Relaxed crystal structures

Zr3NbAsTe3 (P-6m2), relaxed in r2SCAN:
{"group": "P-6m2", "cell": {"a": 7.478, "c": 3.733}, "sites": [["As", "1a", 0, 0, 0], ["Te", "3j", 0.5019, 0.4981, 0], ["Zr", "3k", 0.1554, 0.8446, 0.5], ["Nb", "1f", "2/3", "1/3", 0.5]]}

Lu3As2Te (P-3m1), relaxed in r2SCAN+rVV10:
{"group": "P-3m1", "cell": {"a": 4.059, "c": 10.09}, "sites": [["Lu", "1a", 0, 0, 0], ["As", "2d", "1/3", "2/3", 0.1592], ["Lu", "2d", "1/3", "2/3", 0.6966], ["Te", "1b", 0, 0, 0.5]]}

Lu3As2Te (Immm), relaxed in r2SCAN+rVV10:
{"group": "Immm", "cell": {"a": 4.052, "b": 12.292, "c": 5.782}, "sites": [["Te", "2a", 0, 0, 0], ["As", "4g", 0, 0.3378, 0], ["Lu", "2c", 0.5, 0.5, 0], ["Lu", "4h", 0, 0.3158, 0.5]]}

Lu3As2Te (P63/mmc), relaxed in r2SCAN+rVV10:
{"group": "P6_3/mmc", "cell": {"a": 4.059, "c": 20.162}, "sites": [["Lu", "2a", 0, 0, 0], ["As", "4f", "1/3", "2/3", 0.0795], ["Lu", "4f", "1/3", "2/3", 0.6516], ["Te", "2b", 0, 0, 0.25]]}

GaZr2AsTe2 (P-4m2), relaxed in r2SCAN:
{"group": "P-4m2", "cell": {"a": 3.775, "c": 9.975}, "sites": [["Zr", "2g", 0, 0.5, 0.2165], ["Ga", "1a", 0, 0, 0], ["As", "1b", 0.5, 0.5, 0], ["Te", "2g", 0, 0.5, 0.654]]}
